Relaxed structures: I-42m Cu2WS4(001) on Fd-3m Ge(110)

3 cells of Cu2WS4(001) on 4 of Ge(110), with [010] along [001]; the film is strained by +4.8% and −1.2% in the plane and −1.6% along its normal. The learned potential PET-MAD placed the film on the substrate, for up to three pairs of terminations. DFT then relaxed up to 6 Å on each side of the interface, with the rest of the substrate held and the rest of the film rigid, and the same atoms of each slab alone.

The interface (24 Cu, 88 Ge, 8 H, 48 S and 12 W atoms), relaxed in r2SCAN+rVV10:
180
Lattice="0 5.658 0 -16.0032 0 0 0 0 56" pbc="T T F"
H -14.002 5.136 7.349
H -10.001 5.136 7.349
H -6 5.136 7.349
H -1.999 5.136 7.349
H -15.992 1.942 7.353
H -11.992 1.942 7.353
H -7.991 1.942 7.353
H -3.99 1.942 7.353
Ge -15.999 2.852 8.595
Ge -11.999 2.852 8.595
Ge -7.998 2.852 8.595
Ge -3.997 2.852 8.595
Ge -13.999 4.229 8.595
Ge -9.998 4.229 8.595
Ge -5.997 4.229 8.595
Ge -1.997 4.229 8.595
Ge -13.999 0.001 10.566
Ge -9.998 0.001 10.566
Ge -5.998 0.001 10.566
Ge -1.997 0.001 10.566
Ge -15.999 1.418 10.566
Ge -11.998 1.418 10.566
Ge -7.998 1.418 10.566
Ge -3.997 1.418 10.566
Ge -16.001 2.829 12.569
Ge -12.001 2.829 12.569
Ge -8 2.829 12.569
Ge -3.999 2.829 12.569
Ge -14 4.246 12.568
Ge -9.999 4.246 12.568
Ge -5.999 4.246 12.568
Ge -1.998 4.246 12.568
Ge -14.003 0 14.569
Ge -10.002 0 14.569
Ge -6.001 0 14.569
Ge -2 0 14.569
Ge -12.002 1.415 14.569
Ge -8.002 1.415 14.569
Ge -4.001 1.415 14.569
Ge 0 1.415 14.569
Ge -12.002 2.829 16.57
Ge -8.002 2.829 16.57
Ge -4.001 2.829 16.57
Ge 0 2.829 16.57
Ge -14.003 4.244 16.57
Ge -10.002 4.244 16.57
Ge -6.001 4.244 16.57
Ge -2 4.244 16.57
Ge -14.003 0 18.57
Ge -10.002 0 18.57
Ge -6.001 0 18.57
Ge -2 0 18.57
Ge -12.002 1.415 18.57
Ge -8.002 1.415 18.57
Ge -4.001 1.415 18.57
Ge 0 1.415 18.57
Ge -12.002 2.829 20.57
Ge -8.002 2.829 20.57
Ge -4.001 2.829 20.57
Ge 0 2.829 20.57
Ge -14.003 4.244 20.57
Ge -10.002 4.244 20.57
Ge -6.001 4.244 20.57
Ge -2 4.244 20.57
Ge -14.003 0 22.571
Ge -10.002 0 22.571
Ge -6.001 0 22.571
Ge -2 0 22.571
Ge -12.002 1.415 22.571
Ge -8.002 1.415 22.571
Ge -4.001 1.415 22.571
Ge 0 1.415 22.571
Ge -15.997 2.828 24.547
Ge -11.991 2.863 24.532
Ge -14.007 4.24 24.548
Ge -2.013 4.199 24.523
Ge -7.992 2.801 24.642
Ge -4.026 2.811 24.597
Ge -9.982 4.259 24.605
Ge -6.015 4.267 24.64
Ge -13.973 0.032 26.543
Ge -0.036 1.364 26.532
Ge -12.028 1.495 26.523
Ge -1.981 5.563 26.512
Ge -10.042 0.032 26.629
Ge -3.959 1.367 26.605
Ge -8.019 1.405 26.715
Ge -5.983 5.654 26.718
Ge -0.151 3.176 28.161
Ge -13.857 3.877 28.177
Ge -3.769 2.934 28.47
Ge -10.218 4.122 28.504
Ge -8.088 2.949 28.646
Ge -5.901 4.094 28.641
Ge -11.968 2.405 28.819
Ge -2.029 4.657 28.81
S -3.208 2.236 30.824
S -10.739 4.739 30.903
S -8.264 2.146 30.991
S -5.67 4.841 30.999
S -0.095 4.801 31.233
S -13.728 2.044 31.309
Cu -4.334 0.723 32.229
Cu -9.565 0.586 32.265
Cu -1.629 3.455 32.31
W -4.307 3.552 32.349
W -9.595 3.417 32.387
Cu -12.269 3.457 32.407
Cu -6.951 3.479 32.372
Cu -14.959 0.596 32.62
W -14.952 3.421 32.559
S -2.984 4.937 33.476
S -10.872 2.021 33.554
S -5.525 2.178 33.614
S -8.354 4.787 33.632
S -0.363 2.13 33.718
S -13.606 4.726 33.785
S -13.559 1.955 36.12
S -8.224 1.955 36.12
S -2.89 1.955 36.12
S -11.014 4.946 36.122
S -5.68 4.946 36.122
S -0.346 4.946 36.122
Cu -14.954 0.618 37.385
W -12.287 0.623 37.383
Cu -9.62 0.618 37.385
W -6.952 0.623 37.383
Cu -4.285 0.618 37.385
W -1.618 0.623 37.383
Cu -12.287 3.455 37.386
Cu -6.952 3.455 37.386
Cu -1.618 3.455 37.386
S -11.018 1.953 38.648
S -5.683 1.953 38.648
S -0.349 1.953 38.648
S -13.555 4.95 38.65
S -8.221 4.95 38.65
S -2.886 4.95 38.65
S -13.682 2.117 41.096
S -8.347 2.117 41.096
S -3.013 2.117 41.096
S -10.892 4.784 41.094
S -5.557 4.784 41.094
S -0.223 4.784 41.094
Cu -14.954 0.626 42.36
Cu -9.62 0.626 42.36
Cu -4.285 0.626 42.36
Cu -12.287 3.447 42.359
Cu -6.953 3.447 42.359
Cu -1.618 3.447 42.359
W -14.954 3.452 42.357
W -9.62 3.452 42.357
W -4.285 3.452 42.357
S -10.888 2.122 43.624
S -5.553 2.122 43.624
S -0.219 2.122 43.624
S -13.685 4.782 43.622
S -8.351 4.782 43.622
S -3.016 4.782 43.622
S -13.561 1.947 46.122
S -8.227 1.947 46.122
S -2.893 1.947 46.122
S -11.02 4.952 46.12
S -5.686 4.952 46.12
S -0.351 4.952 46.12
Cu -14.957 0.618 47.386
W -12.289 0.622 47.396
Cu -9.622 0.618 47.386
W -6.954 0.622 47.396
Cu -4.288 0.618 47.386
W -1.62 0.622 47.396
Cu -12.287 3.456 47.379
Cu -6.953 3.456 47.379
Cu -1.618 3.456 47.379
S -11.018 1.952 48.661
S -5.684 1.952 48.661
S -0.35 1.952 48.661
S -13.561 4.948 48.661
S -8.226 4.948 48.661
S -2.892 4.948 48.661

The strained slab of I-42m Cu2WS4(001) alone (24 Cu, 48 S and 12 W atoms), relaxed in r2SCAN+rVV10:
84
Lattice="0 5.658 0 -16.0032 0 0 0 0 30.72" pbc="T T F"
S -13.684 2.091 6.567
S -8.345 2.087 6.577
S -3.018 2.093 6.569
S -10.885 4.748 6.573
S -5.557 4.755 6.581
S -0.22 4.752 6.572
W -14.953 3.421 7.834
Cu -12.287 3.424 7.844
W -9.619 3.418 7.839
W -4.284 3.424 7.839
Cu -1.618 3.426 7.845
Cu -14.948 0.592 7.855
Cu -9.613 0.591 7.86
Cu -4.278 0.597 7.861
Cu -6.952 3.426 7.855
S -10.894 2.092 9.108
S -5.552 2.098 9.115
S -0.221 2.095 9.107
S -13.684 4.746 9.113
S -8.354 4.743 9.122
S -3.013 4.749 9.115
S -13.558 1.927 11.612
S -8.224 1.927 11.612
S -2.889 1.927 11.612
S -11.014 4.918 11.614
S -5.679 4.918 11.614
S -0.345 4.918 11.614
Cu -14.954 0.59 12.877
W -12.286 0.595 12.875
Cu -9.619 0.59 12.877
W -6.952 0.595 12.875
Cu -4.285 0.59 12.877
W -1.617 0.595 12.875
Cu -12.286 3.427 12.878
Cu -6.952 3.427 12.878
Cu -1.617 3.427 12.878
S -11.017 1.925 14.14
S -5.683 1.925 14.14
S -0.348 1.925 14.14
S -13.554 4.922 14.142
S -8.22 4.922 14.142
S -2.886 4.922 14.142
S -13.681 2.089 16.588
S -8.347 2.089 16.588
S -3.012 2.089 16.588
S -10.891 4.756 16.586
S -5.556 4.756 16.586
S -0.222 4.756 16.586
W -14.953 3.424 17.849
W -9.619 3.424 17.849
W -4.285 3.424 17.849
Cu -14.953 0.598 17.852
Cu -9.619 0.598 17.852
Cu -4.284 0.598 17.852
Cu -12.286 3.419 17.851
Cu -6.952 3.419 17.851
Cu -1.618 3.419 17.851
S -10.887 2.093 19.116
S -5.553 2.093 19.116
S -0.218 2.093 19.116
S -13.684 4.754 19.114
S -8.35 4.754 19.114
S -3.015 4.754 19.114
S -13.561 1.919 21.614
S -8.226 1.919 21.614
S -2.892 1.919 21.614
S -11.02 4.924 21.612
S -5.685 4.924 21.612
S -0.351 4.924 21.612
Cu -14.956 0.59 22.878
W -12.288 0.594 22.888
Cu -9.622 0.59 22.878
W -6.954 0.594 22.888
Cu -4.287 0.59 22.878
W -1.619 0.594 22.888
Cu -12.286 3.428 22.87
Cu -6.952 3.428 22.87
Cu -1.618 3.428 22.87
S -11.018 1.923 24.153
S -5.683 1.923 24.153
S -0.349 1.923 24.153
S -13.56 4.92 24.152
S -8.226 4.92 24.152
S -2.891 4.92 24.152
